Relaxed structures from a DFT study of C on Si's site next to F on C's site in SiC (P63mc)

They can include metastable forms and reference structures, such as a clean host or a free molecule. Learned potentials proposed many of the starting structures, and made any amorphous part.

A periodic cell (C200FSi199, net moment 1 μB), relaxed in r2SCAN:
400
Lattice="15.3894 0 0 -7.6947 13.3276 0 0 0 20.1543" pbc="T T T"
Si 9.233 0 0.001
Si -1.539 2.668 0
Si 1.538 2.67 -0.001
Si 4.616 2.668 0
Si 7.694 2.665 0
Si 10.772 2.665 0
Si -3.079 5.333 0.002
Si -0.001 5.335 0.004
Si 3.078 5.335 0.004
Si 6.156 5.333 0.002
Si -1.543 7.998 0.005
Si 1.538 7.998 0.006
Si 4.62 7.998 0.005
Si -0.001 10.663 0.002
Si 3.078 10.663 0.001
C -0.001 0.007 1.881
C 3.078 0.007 1.881
C 6.154 0.002 1.888
C 9.233 0 1.89
C 12.313 0.002 1.888
C -1.539 2.67 1.89
C 1.538 2.674 1.889
C 4.616 2.67 1.89
C 7.694 2.665 1.89
C 10.772 2.665 1.89
C -3.08 5.335 1.896
C -0.002 5.339 1.894
C 3.079 5.339 1.894
C 6.157 5.335 1.896
C 9.233 5.328 1.887
C -1.547 8 1.9
C 1.538 8.001 1.897
C 4.624 8 1.9
C 7.695 7.983 1.862
C 10.771 7.983 1.862
C -3.07 10.67 1.863
C -0.002 10.664 1.893
C 3.079 10.664 1.893
C 6.146 10.67 1.863
C 9.233 10.66 1.871
Si 0.001 1.785 2.519
Si 3.076 1.785 2.519
Si 6.154 1.779 2.52
Si 9.233 1.777 2.521
Si 12.313 1.779 2.52
Si -1.54 4.448 2.524
Si 4.617 4.448 2.524
Si 7.694 4.441 2.522
Si 10.772 4.441 2.522
Si 1.538 4.453 2.523
Si -3.089 7.111 2.533
Si -0.005 7.116 2.529
Si 3.081 7.116 2.529
Si 6.166 7.111 2.533
Si 9.233 7.105 2.509
Si -4.591 9.755 2.456
Si -1.544 9.78 2.524
Si 1.538 9.779 2.526
Si 4.62 9.78 2.524
Si 7.668 9.755 2.456
Si -3.081 12.442 2.513
Si -0.002 12.442 2.521
Si 3.079 12.442 2.521
Si 6.158 12.442 2.513
Si -6.156 12.453 2.49
C -4.592 9.747 4.321
C 7.669 9.747 4.321
C 0.005 1.785 4.414
C 3.072 1.785 4.414
C 6.15 1.778 4.416
C 9.233 1.775 4.416
C 12.316 1.778 4.416
C 7.694 4.437 4.417
C 10.772 4.437 4.417
C -1.541 4.452 4.418
C 1.538 4.461 4.418
C 4.618 4.452 4.418
C -3.107 7.118 4.448
C -0.011 7.126 4.427
C 3.088 7.126 4.427
C 6.183 7.118 4.448
C 9.233 7.096 4.406
C -1.559 9.787 4.426
C 1.538 9.785 4.423
C 4.636 9.787 4.426
C -6.156 12.432 4.404
C -3.089 12.444 4.411
C -0.005 12.443 4.417
C 3.082 12.443 4.417
C 6.166 12.444 4.411
Si 9.233 10.609 4.717
Si 0.001 0.009 5.041
Si 3.076 0.009 5.042
Si 6.147 0.001 5.039
Si 9.233 -0.001 5.039
Si 12.319 0.001 5.039
Si -1.538 2.674 5.041
Si 1.538 2.685 5.04
Si 4.615 2.674 5.041
Si 7.692 2.661 5.041
Si 10.774 2.661 5.041
Si -0.005 5.348 5.044
Si 3.082 5.348 5.044
Si 6.163 5.333 5.048
Si 9.233 5.318 5.042
Si 12.304 5.333 5.048
Si 1.538 8.009 5.046
Si -3.116 10.67 5.038
Si -0.012 10.668 5.043
Si 3.088 10.668 5.043
Si 6.193 10.67 5.038
Si -1.564 8.011 5.053
Si 4.641 8.011 5.053
Si 7.742 8.003 5.075
Si 10.725 8.003 5.075
F 9.233 10.224 6.286
C 6.137 -0.001 6.928
C 12.329 -0.001 6.928
C 0.009 0.065 6.925
C 3.068 0.065 6.925
C -1.541 2.685 6.929
C 1.538 2.715 6.928
C 4.618 2.685 6.929
C 7.69 2.651 6.93
C 10.776 2.651 6.93
C 6.165 5.333 6.933
C 9.233 5.293 6.929
C 12.301 5.333 6.933
C -0.01 5.36 6.932
C 3.087 5.36 6.932
C -1.607 8.021 6.94
C 1.538 8.015 6.934
C 4.684 8.021 6.94
C -3.222 10.686 6.935
C -0.032 10.668 6.931
C 3.109 10.668 6.931
C 6.299 10.686 6.935
C 1.538 13.321 6.928
C 7.877 8 7.022
C 10.589 8 7.022
Si 1.538 0.95 7.556
Si 4.613 0.909 7.56
Si 7.687 0.875 7.559
Si 10.779 0.875 7.559
Si 13.853 0.909 7.56
Si 9.233 3.529 7.56
Si -0.007 3.583 7.56
Si 3.084 3.583 7.56
Si 6.159 3.555 7.562
Si 12.307 3.555 7.562
Si -1.561 6.237 7.563
Si 1.538 6.238 7.561
Si 4.638 6.237 7.563
Si 7.719 6.193 7.576
Si 10.748 6.193 7.576
Si -3.191 8.908 7.582
Si -0.03 8.894 7.561
Si 3.106 8.894 7.561
Si 6.267 8.908 7.582
Si 1.538 11.547 7.559
Si -1.606 11.55 7.559
Si 4.682 11.55 7.559
Si -4.767 11.665 7.649
Si 7.844 11.665 7.649
C 9.233 8.338 7.745
C 9.233 8.778 9.255
C 1.538 0.902 9.457
C 4.612 0.893 9.456
C 7.691 0.879 9.454
C 10.775 0.879 9.454
C 13.854 0.893 9.456
C 6.154 3.546 9.457
C 9.233 3.538 9.456
C 12.312 3.546 9.457
C -0.002 3.563 9.456
C 3.079 3.563 9.456
C -1.546 6.223 9.458
C 1.538 6.226 9.456
C 4.623 6.223 9.458
C 7.691 6.188 9.463
C 10.775 6.188 9.463
C -3.095 8.89 9.468
C -0.007 8.886 9.455
C 3.084 8.886 9.455
C 6.172 8.89 9.468
C -1.552 11.547 9.453
C 1.538 11.545 9.453
C 4.629 11.547 9.453
C -4.609 11.569 9.509
C 7.685 11.569 9.509
Si 9.233 10.63 10.005
Si 0.002 0.015 10.098
Si 3.075 0.015 10.098
Si -1.537 2.667 10.08
Si 1.538 2.677 10.08
Si 4.614 2.667 10.08
Si 7.692 2.656 10.078
Si 10.774 2.656 10.078
Si -0.002 5.339 10.078
Si 3.079 5.339 10.078
Si 6.153 5.319 10.082
Si 9.233 5.312 10.085
Si 12.313 5.319 10.082
Si -1.548 8 10.076
Si 1.538 8.002 10.075
Si 4.625 8 10.076
Si 7.699 7.969 10.058
Si 10.768 7.969 10.058
Si -3.081 10.664 10.094
Si -0.006 10.662 10.073
Si 3.083 10.662 10.073
Si 6.158 10.664 10.094
Si -1.547 13.325 10.077
Si 1.538 13.322 10.076
Si 4.624 13.325 10.077
C 9.233 10.624 11.927
C 0.002 0.004 11.978
C 3.075 0.004 11.978
C -1.537 2.665 11.97
C 1.538 2.67 11.97
C 4.613 2.665 11.97
C 7.693 2.659 11.968
C 10.773 2.659 11.968
C -0.001 5.334 11.968
C 3.078 5.334 11.968
C 6.154 5.325 11.97
C 9.233 5.319 11.972
C 12.313 5.325 11.97
C -1.542 7.997 11.966
C 1.538 7.999 11.965
C 4.619 7.997 11.966
C 7.703 7.989 11.951
C 10.763 7.989 11.951
C -3.078 10.658 11.977
C -0.003 10.662 11.964
C 3.08 10.662 11.964
C 6.155 10.658 11.977
C -1.543 13.325 11.967
C 1.538 13.324 11.966
C 4.619 13.325 11.967
Si 0.003 1.78 12.604
Si 3.074 1.78 12.604
Si 6.152 1.774 12.598
Si 9.233 1.773 12.597
Si 12.314 1.774 12.598
Si -1.537 4.441 12.6
Si 1.538 4.447 12.599
Si 4.614 4.441 12.6
Si 7.692 4.435 12.599
Si 10.774 4.435 12.599
Si -3.081 7.104 12.589
Si -0.001 7.11 12.596
Si 3.078 7.11 12.596
Si 6.157 7.104 12.589
Si 9.233 7.099 12.592
Si -4.62 9.762 12.587
Si -1.54 9.772 12.6
Si 1.538 9.775 12.594
Si 4.616 9.772 12.599
Si 7.696 9.762 12.587
Si -6.156 12.42 12.578
Si -3.08 12.437 12.6
Si -0.002 12.437 12.596
Si 3.079 12.437 12.596
Si 6.157 12.437 12.6
C 0.001 1.778 14.497
C 3.076 1.778 14.497
C 6.154 1.776 14.493
C 9.233 1.775 14.494
C 12.313 1.776 14.493
C -1.537 4.442 14.494
C 1.538 4.444 14.495
C 4.614 4.442 14.494
C 7.693 4.439 14.493
C 10.773 4.439 14.493
C -3.08 7.106 14.487
C 0 7.108 14.492
C 3.077 7.108 14.492
C 6.156 7.106 14.487
C 9.233 7.103 14.488
C -4.618 9.768 14.485
C -1.538 9.772 14.494
C 1.538 9.774 14.49
C 4.615 9.772 14.494
C 7.695 9.768 14.485
C -6.156 12.428 14.479
C -3.078 12.438 14.493
C -0.001 12.438 14.492
C 3.078 12.438 14.492
C 6.155 12.438 14.493
Si 6.155 -0.001 15.115
Si 12.312 -0.001 15.115
Si -1.538 2.665 15.117
Si 1.538 2.668 15.119
Si 4.615 2.665 15.117
Si 7.693 2.663 15.116
Si 10.773 2.663 15.116
Si -3.078 5.329 15.113
Si 0 5.332 15.117
Si 3.077 5.332 15.117
Si 6.154 5.329 15.113
Si 9.233 5.327 15.112
Si -1.54 7.995 15.113
Si 1.538 7.997 15.115
Si 4.616 7.995 15.113
Si 7.695 7.993 15.11
Si 10.772 7.993 15.11
Si -3.079 10.659 15.11
Si 0 10.661 15.115
Si 3.077 10.661 15.115
Si 6.156 10.659 15.11
Si 9.233 10.656 15.108
Si -7.693 13.324 15.109
Si -4.62 13.324 15.109
Si 1.538 13.326 15.115
C 0.001 0 16.999
C 3.076 0 16.999
C 6.155 0 17.003
C 12.311 0 17.003
C -1.539 2.666 17.006
C 1.538 2.668 17.007
C 4.616 2.666 17.006
C 7.694 2.664 17.006
C 10.773 2.664 17.005
C -3.077 5.33 17.003
C 0 5.333 17.007
C 3.077 5.333 17.007
C 6.154 5.33 17.003
C 9.233 5.328 17
C -1.539 7.995 17.003
C 1.538 7.997 17.007
C 4.616 7.995 17.003
C 7.694 7.994 16.999
C 10.772 7.994 16.999
C -3.078 10.661 17
C 0 10.661 17.004
C 3.076 10.661 17.004
C 6.155 10.661 17
C 9.233 10.66 16.997
C 1.538 13.326 17.005
Si 1.538 0.89 17.631
Si 4.616 0.889 17.632
Si 7.694 0.888 17.635
Si 10.772 0.888 17.635
Si 13.85 0.889 17.632
Si -0.001 3.556 17.637
Si 3.078 3.556 17.637
Si 6.155 3.554 17.636
Si 9.233 3.552 17.634
Si 12.311 3.554 17.636
Si -1.54 6.22 17.636
Si 1.538 6.221 17.638
Si 4.617 6.22 17.636
Si 7.694 6.215 17.629
Si 10.772 6.215 17.629
Si -3.078 8.884 17.629
Si -0.001 8.885 17.637
Si 3.078 8.884 17.637
Si 6.155 8.884 17.629
Si 9.233 8.883 17.625
Si 1.538 11.55 17.636
Si -4.618 11.551 17.626
Si -1.538 11.551 17.63
Si 4.615 11.551 17.63
Si 7.694 11.551 17.626
C 1.538 0.893 19.527
C 4.617 0.891 19.528
C 7.694 0.889 19.531
C 10.772 0.889 19.531
C 13.849 0.891 19.528
C -0.001 3.558 19.533
C 3.078 3.558 19.533
C 6.155 3.555 19.533
C 9.233 3.552 19.53
C 12.311 3.555 19.533
C -1.541 6.222 19.534
C 1.538 6.222 19.535
C 4.618 6.222 19.534
C 7.695 6.213 19.522
C 10.772 6.213 19.522
C -3.078 8.885 19.524
C -0.002 8.885 19.535
C 3.079 8.885 19.535
C 6.155 8.885 19.524
C 9.233 8.883 19.52
C -4.616 11.553 19.521
C -1.535 11.554 19.523
C 1.538 11.55 19.533
C 4.612 11.554 19.523
C 7.693 11.553 19.521
Si -0.001 0.004 20.145
Si 3.078 0.004 20.145
Si 7.694 7.988 20.135
Si 10.772 7.988 20.135
Si -6.156 10.663 20.134
Si -3.073 10.666 20.136
Si 6.149 10.666 20.136
Si 6.155 0.001 20.151
Si 12.311 0.001 20.151
Si 9.233 5.328 20.15
